Relaxed structures from a DFT study of an adlayer of NH on Si-terminated Mo3Si(110)

They can include metastable forms and reference structures, such as a clean host or a free molecule. Learned potentials proposed many of the starting structures, and made any amorphous part.

A slab (H22Mo48N22Si24), relaxed in rev-vdW-DF2 with the first 32 atoms held:
116
Lattice="11.9807 0 0 -3.9936 11.2955 0 0 0 22.5" pbc="T T F"
Si 5.99 0 6
Si 9.984 1.412 6
Si 1.997 2.824 6
Si 5.99 4.236 6
Si -1.997 5.648 6
Si 1.997 7.06 6
Si 5.99 8.472 6
Si -1.997 9.884 6
Mo 0.499 0.706 6.865
Mo 3.494 0.706 6.865
Mo -0.499 3.53 6.865
Mo 8.486 3.53 6.865
Mo 4.493 6.354 6.865
Mo 7.488 6.354 6.865
Mo 0.499 9.178 6.865
Mo 3.494 9.178 6.865
Mo 7.987 0.706 7.729
Mo 5.99 2.118 7.729
Mo 3.994 3.53 7.729
Mo 1.997 4.942 7.729
Mo 0 6.354 7.729
Mo -1.997 7.766 7.729
Mo 7.987 9.178 7.729
Mo 5.99 10.589 7.729
Mo 1.498 2.118 8.594
Mo 10.483 2.118 8.594
Mo 6.489 4.942 8.594
Mo 9.485 4.942 8.594
Mo 2.496 7.766 8.594
Mo 5.491 7.766 8.594
Mo -1.498 10.589 8.594
Mo 1.498 10.589 8.594
Si 3.99 5.656 9.41
Si 4.043 9.89 9.396
Si 3.993 1.385 9.478
Si 8.026 2.791 9.451
Si 0.002 4.242 9.475
Si 7.988 7.074 9.469
Si -0.052 8.483 9.472
Si -3.975 11.277 9.463
Mo 6.521 0.729 10.284
Mo 5.461 3.448 10.308
Mo -1.505 6.357 10.347
Mo 9.513 0.636 10.357
Mo 2.563 3.588 10.4
Mo 1.444 6.328 10.354
Mo -2.549 9.086 10.379
Mo 6.571 9.206 10.407
Mo 1.99 9.229 11.023
Mo 2.006 0.677 11.078
Mo 0.019 2.165 11.083
Mo 8.012 4.9 11.088
Mo 5.985 6.357 11.069
Mo 3.967 7.794 11.075
Mo 9.964 3.521 11.407
Mo -0.025 10.55 11.381
Mo 4.33 10.475 12.035
Mo 7.465 2.011 12.14
Mo 3.583 5.255 12.064
Mo -0.569 7.703 12.109
Mo 4.524 2.001 12.221
Mo 7.774 10.693 12.187
Mo 0.62 4.979 12.294
Mo 8.442 7.654 12.401
Si 6.069 4.116 12.602
Si 10.144 1.18 12.801
Si 5.939 8.503 12.802
N 0.674 2.863 12.949
N 1.558 0.278 13.043
N 8.229 5.57 13.031
N 4.738 0.203 13.149
Si 2.387 3.105 13.081
N -1.207 4.553 13.143
N 5.374 5.553 13.093
N 3.439 7.13 13.056
N -0.694 9.488 13.087
N 9.195 2.557 13.198
Si 1.926 7.931 13.22
Si 2.167 10.551 13.338
N 7.45 0.415 13.559
H 1.308 1.083 13.617
N 6.082 2.732 13.582
N 2.314 4.748 13.623
N 0.677 6.758 13.552
N 8.57 9.362 13.616
H 7.437 5.771 13.659
N -1.921 7.188 13.709
N 4.953 9.565 13.711
H 0.155 2.706 13.827
H -1.044 3.825 13.847
H 5.685 6.226 13.829
H 0.069 9.438 13.789
H 4.068 7.268 13.854
N 6.803 7.552 13.939
H 4.104 0.235 13.971
N 10.875 0.268 14.022
N 3.377 2.159 14.053
H 9.15 3.059 14.112
Si 9.652 5.518 14.074
Si -1.945 10.222 14.054
H 7.997 0.496 14.423
N 1.932 9.214 14.418
H 7.934 9.328 14.417
H 2.324 5.192 14.541
H 0.249 6.659 14.48
H -1.792 7.815 14.517
H 5.308 10.087 14.521
H 6.137 2.533 14.58
H 11.457 0.67 14.765
H 3.841 2.623 14.839
H 6.98 7.954 14.866
H 1.578 9.226 15.377
N 9.556 4.726 15.501
N -1.332 10.261 15.565
H 9.067 5.047 16.334
H -1.795 10.634 16.392
